Relaxed structures from a DFT study of Os on Ni's site at the 1/2⟨110⟩ edge dislocation in Ni (Fm-3m)

They can include metastable forms and reference structures, such as a clean host or a free molecule. Learned potentials proposed many of the starting structures, and made any amorphous part.

The defect in the perfect supercell (Ni287Os, net moment 183.5 μB), relaxed in RPBE with the first 48 atoms held:
288
Lattice="20.1097 0 0 10.0548 18.4719 0 0 0 8.7077" pbc="T T T"
Ni 5.027 6.157 0
Ni 7.541 6.157 0
Ni 10.055 6.157 0
Ni 12.569 6.157 0
Ni 8.798 2.052 0.726
Ni 16.339 8.21 0.726
Ni 18.853 8.21 0.726
Ni 21.367 8.21 0.726
Ni 18.853 14.367 0.726
Ni 7.541 4.105 1.451
Ni 10.055 4.105 1.451
Ni 17.596 10.262 1.451
Ni 20.11 10.262 1.451
Ni 8.798 0 2.177
Ni 6.284 6.157 2.177
Ni 8.798 6.157 2.177
Ni 11.312 6.157 2.177
Ni 18.853 12.315 2.177
Ni 15.082 8.21 2.903
Ni 17.596 8.21 2.903
Ni 20.11 8.21 2.903
Ni 22.623 8.21 2.903
Ni 8.798 4.105 3.628
Ni 18.853 10.262 3.628
Ni 5.027 6.157 4.354
Ni 7.541 6.157 4.354
Ni 10.055 6.157 4.354
Ni 12.569 6.157 4.354
Ni 8.798 2.052 5.08
Ni 16.339 8.21 5.08
Ni 18.853 8.21 5.08
Ni 21.367 8.21 5.08
Ni 18.853 14.367 5.08
Ni 7.541 4.105 5.805
Ni 10.055 4.105 5.805
Ni 17.596 10.262 5.805
Ni 20.11 10.262 5.805
Ni 8.798 0 6.531
Ni 6.284 6.157 6.531
Ni 8.798 6.157 6.531
Ni 11.312 6.157 6.531
Ni 18.853 12.315 6.531
Ni 15.082 8.21 7.257
Ni 17.596 8.21 7.257
Ni 20.11 8.21 7.257
Ni 22.623 8.21 7.257
Ni 8.798 4.105 7.982
Ni 18.853 10.262 7.982
Ni 0.008 0.014 0.002
Ni 2.52 0.003 0.001
Ni 5.031 0.001 0.001
Ni 7.542 0.001 0.001
Ni 10.054 0.001 0.001
Ni 12.565 0.001 0.001
Ni 15.075 0.004 0
Ni 17.587 0.014 0.002
Ni 15.082 6.159 0
Ni 20.11 6.159 -0.001
Ni 22.624 6.159 -0.001
Ni 7.54 12.307 0.003
Ni 10.056 12.307 0.003
Ni 12.57 12.312 0
Ni 15.083 12.314 -0.001
Ni 17.596 12.314 0
Ni 20.109 12.314 0
Ni 22.622 12.314 -0.001
Ni 25.135 12.312 -0.001
Ni 1.265 2.066 0.728
Ni 3.773 2.054 0.726
Ni 6.286 2.053 0.726
Ni 11.311 2.053 0.726
Ni 13.823 2.054 0.726
Ni 16.331 2.066 0.728
Ni 18.853 2.06 0.724
Ni 6.284 8.208 0.727
Ni 8.798 8.208 0.727
Ni 11.312 8.208 0.727
Ni 13.825 8.21 0.726
Ni 23.88 8.21 0.726
Ni 8.797 14.354 0.737
Ni 11.325 14.356 0.733
Ni 13.83 14.367 0.725
Ni 16.341 14.367 0.726
Ni 21.364 14.367 0.725
Ni 23.875 14.367 0.725
Ni 26.38 14.357 0.733
Ni 17.595 4.109 1.449
Ni 20.111 4.109 1.449
Ni 12.578 16.42 1.449
Ni 25.127 16.421 1.449
Ni 2.517 4.111 1.453
Ni 5.029 4.106 1.452
Ni 12.567 4.106 1.452
Ni 15.079 4.111 1.452
Ni 7.541 10.259 1.454
Ni 10.055 10.259 1.454
Ni 12.569 10.261 1.452
Ni 15.083 10.262 1.451
Ni 22.623 10.262 1.451
Ni 25.137 10.261 1.452
Ni 10.062 16.42 1.463
Ni 15.086 16.42 1.451
Ni 17.597 16.419 1.452
Ni 20.108 16.42 1.452
Ni 22.619 16.42 1.451
Ni 27.642 16.421 1.463
Ni 1.262 0.003 2.178
Ni 3.776 0.001 2.178
Ni 6.286 0.001 2.178
Ni 11.31 0.001 2.178
Ni 13.82 0.002 2.177
Ni 16.333 0.004 2.178
Ni 18.853 0.012 2.186
Ni 3.771 6.158 2.177
Ni 13.825 6.158 2.177
Ni 16.339 6.16 2.176
Ni 18.853 6.16 2.176
Ni 21.367 6.159 2.176
Ni 8.798 12.302 2.188
Ni 11.312 12.312 2.179
Ni 13.826 12.314 2.177
Ni 16.34 12.314 2.177
Ni 21.366 12.314 2.176
Ni 23.88 12.314 2.176
Ni 26.394 12.312 2.179
Ni 2.516 2.054 2.902
Ni 5.029 2.053 2.904
Ni 7.542 2.053 2.903
Ni 10.054 2.053 2.903
Ni 12.567 2.054 2.903
Ni 15.08 2.055 2.902
Ni 17.594 2.057 2.9
Ni 20.111 2.057 2.9
Ni 5.027 8.209 2.903
Ni 7.541 8.208 2.904
Ni 10.055 8.208 2.904
Ni 12.569 8.209 2.903
Ni 10.058 14.364 2.908
Ni 12.572 14.367 2.904
Ni 15.085 14.367 2.902
Ni 17.597 14.367 2.902
Ni 20.109 14.367 2.903
Ni 22.621 14.367 2.902
Ni 25.134 14.367 2.904
Ni 27.648 14.365 2.907
Ni 3.772 4.106 3.629
Ni 6.285 4.105 3.629
Ni 11.311 4.105 3.628
Ni 13.824 4.106 3.629
Ni 16.338 4.108 3.627
Ni 18.853 4.112 3.623
Ni 21.367 4.107 3.627
Ni 6.283 10.259 3.63
Ni 8.798 10.255 3.634
Ni 11.312 10.259 3.63
Ni 13.827 10.261 3.628
Ni 16.34 10.262 3.628
Ni 21.366 10.262 3.628
Ni 23.879 10.261 3.628
Ni 11.328 16.419 3.628
Ni 13.83 16.419 3.628
Ni 16.341 16.419 3.628
Ni 18.853 16.419 3.628
Ni 21.364 16.419 3.628
Ni 23.876 16.42 3.628
Ni 26.378 16.42 3.628
Ni 28.908 16.419 3.628
Ni 0.003 0.002 4.349
Ni 17.593 0.003 4.349
Ni 2.517 0 4.353
Ni 5.03 0 4.354
Ni 7.542 0 4.354
Ni 10.054 0 4.354
Ni 12.566 0 4.354
Ni 15.078 0 4.352
Ni 15.082 6.158 4.354
Ni 17.596 6.159 4.353
Ni 20.11 6.159 4.353
Ni 22.623 6.158 4.354
Ni 7.539 12.31 4.357
Ni 10.057 12.31 4.357
Ni 12.571 12.312 4.354
Ni 15.084 12.313 4.353
Ni 17.597 12.314 4.354
Ni 20.109 12.314 4.354
Ni 22.622 12.314 4.353
Ni 25.135 12.312 4.354
Ni 1.257 2.055 5.077
Ni 3.771 2.053 5.08
Ni 6.285 2.053 5.08
Ni 11.311 2.053 5.08
Ni 13.825 2.053 5.08
Ni 16.339 2.055 5.077
Ni 18.853 2.065 5.069
Ni 6.284 8.207 5.08
Ni 8.798 8.207 5.081
Ni 11.312 8.207 5.08
Ni 13.826 8.209 5.08
Ni 23.88 8.209 5.08
Ni 8.798 14.355 5.07
Ni 11.318 14.363 5.079
Ni 13.83 14.365 5.079
Ni 16.341 14.366 5.079
Ni 21.365 14.366 5.079
Ni 23.875 14.366 5.079
Ni 26.388 14.364 5.078
Ni 2.514 4.106 5.805
Ni 5.028 4.105 5.805
Ni 12.568 4.105 5.805
Ni 15.082 4.106 5.804
Ni 17.596 4.108 5.803
Ni 20.11 4.108 5.803
Ni 7.54 10.258 5.807
Ni 10.056 10.258 5.808
Ni 12.572 10.256 5.804
Ni 15.083 10.261 5.805
Ni 22.622 10.262 5.805
Ni 25.133 10.256 5.804
Ni 10.064 16.418 5.793
Ni 12.579 16.418 5.807
Ni 15.087 16.419 5.806
Ni 17.597 16.419 5.804
Ni 20.108 16.419 5.805
Ni 22.619 16.419 5.805
Ni 25.127 16.419 5.807
Ni 27.643 16.419 5.793
Ni 1.27 0.01 6.523
Ni 3.775 0 6.532
Ni 6.287 0 6.531
Ni 11.309 0 6.531
Ni 13.821 0 6.531
Ni 16.326 0.011 6.523
Ni 18.853 0.013 6.52
Ni 3.77 6.157 6.531
Ni 13.826 6.157 6.531
Ni 16.339 6.159 6.53
Ni 18.853 6.159 6.53
Ni 21.367 6.159 6.53
Ni 8.798 12.306 6.532
Ni 11.32 12.301 6.529
Ni 13.828 12.312 6.53
Ni 16.34 12.314 6.53
Ni 21.365 12.314 6.53
Ni 23.878 12.313 6.53
Ni 26.386 12.301 6.528
Ni 2.515 2.055 7.257
Ni 5.029 2.053 7.257
Ni 7.542 2.053 7.257
Ni 10.055 2.053 7.257
Ni 12.567 2.053 7.257
Ni 15.081 2.055 7.257
Ni 17.595 2.059 7.254
Ni 20.111 2.06 7.254
Ni 5.027 8.208 7.257
Ni 7.541 8.207 7.258
Ni 10.055 8.208 7.258
Ni 12.569 8.208 7.257
Ni 10.064 14.353 7.255
Ni 12.575 14.363 7.256
Ni 15.086 14.366 7.256
Ni 17.597 14.366 7.256
Ni 20.109 14.366 7.256
Ni 22.62 14.366 7.256
Ni 25.13 14.364 7.256
Ni 27.643 14.353 7.254
Ni 3.771 4.106 7.982
Ni 6.285 4.105 7.982
Ni 11.311 4.105 7.982
Ni 13.825 4.106 7.982
Ni 16.338 4.108 7.981
Ni 18.853 4.11 7.98
Ni 21.367 4.108 7.981
Ni 6.283 10.259 7.983
Ni 8.798 10.257 7.984
Ni 11.312 10.259 7.983
Ni 13.826 10.261 7.982
Ni 16.34 10.262 7.982
Ni 21.366 10.262 7.982
Ni 23.879 10.261 7.982
Ni 11.327 16.419 7.982
Ni 13.842 16.419 7.982
Ni 16.347 16.419 7.982
Ni 18.853 16.419 7.982
Ni 21.358 16.42 7.982
Ni 23.863 16.42 7.982
Ni 26.378 16.42 7.982
Os 28.908 16.419 7.982
Ni 17.596 6.159 8.707
